Relaxed structures: P63/mmc Ti2GaC(0001) on Fm-3m Ir(111)

3 cells of Ti2GaC(0001) on 4 of Ir(111), with [01-10] along [10-1]; the film is strained by +2.1% and +2.1% in the plane and −0.9% along its normal. The learned potential PET-MAD placed the film on the substrate, for up to three pairs of terminations. DFT then relaxed up to 6 Å on each side of the interface, with the rest of the substrate held and the rest of the film rigid, and the same atoms of each slab alone.

The interface (6 C, 6 Ga, 24 Ir and 12 Ti atoms), relaxed in r2SCAN+rVV10:
48
Lattice="5.4201 0 0 -2.71 4.694 0 0 0 38.4" pbc="T T F"
Ir 1.359 0.781 7.101
Ir 4.069 0.781 7.101
Ir 0.004 3.128 7.101
Ir 2.714 3.128 7.101
Ir 0.003 1.563 9.265
Ir 2.713 1.563 9.265
Ir -1.352 3.91 9.265
Ir 1.358 3.91 9.265
Ir 0 0 11.467
Ir 2.71 0 11.467
Ir -1.355 2.347 11.467
Ir 1.355 2.347 11.467
Ir 1.348 0.78 13.689
Ir 4.057 0.786 13.684
Ir 0.001 3.127 13.68
Ir 2.707 3.132 13.689
Ir -0.018 1.547 15.892
Ir 2.676 1.578 15.888
Ir -1.326 3.892 15.88
Ir 1.357 3.926 15.886
Ir 1.263 2.386 18.101
Ir -2.676 4.66 18.085
Ir 2.721 0.03 18.198
Ir 4.037 2.307 18.158
Ti 4.656 0.375 20.368
Ti 2.075 1.864 20.357
Ti -0.685 3.506 20.35
C 1.093 0.352 21.531
C 1.121 3.462 21.529
C 3.83 1.927 21.578
Ti 0.216 1.914 22.648
Ti 2.915 3.485 22.646
Ti 2.912 0.336 22.668
Ga 4.727 0.351 24.816
Ga 2.017 1.915 24.816
Ga -0.693 3.48 24.816
Ti 2.918 0.349 26.957
Ti 0.208 1.914 26.957
Ti 2.918 3.479 26.957
C 1.111 0.349 28.085
C 3.822 1.913 28.085
C 1.111 3.478 28.085
Ti 4.725 0.349 29.223
Ti 2.015 1.914 29.223
Ti -0.695 3.478 29.223
Ga 2.925 0.35 31.323
Ga 0.215 1.914 31.323
Ga 2.925 3.479 31.323

The strained slab of P63/mmc Ti2GaC(0001) alone (6 C, 6 Ga and 12 Ti atoms), relaxed in r2SCAN+rVV10:
24
Lattice="5.4201 0 0 -2.71 4.694 0 0 0 24" pbc="T T F"
Ti 4.742 0.317 6.549
Ti 2.031 1.881 6.549
Ti -0.679 3.446 6.549
C 1.127 0.316 7.622
C 3.837 1.88 7.622
C 1.127 3.445 7.622
Ti 2.935 0.318 8.786
Ti 0.225 1.882 8.786
Ti 2.935 3.447 8.786
Ga 4.74 0.313 10.934
Ga 2.03 1.877 10.934
Ga -0.68 3.442 10.934
Ti 2.931 0.312 13.075
Ti 0.221 1.876 13.075
Ti 2.931 3.441 13.075
C 1.124 0.311 14.203
C 3.834 1.875 14.203
C 1.124 3.44 14.203
Ti 4.737 0.311 15.341
Ti 2.027 1.876 15.341
Ti -0.683 3.44 15.341
Ga 2.937 0.312 17.442
Ga 0.227 1.877 17.442
Ga 2.937 3.441 17.442
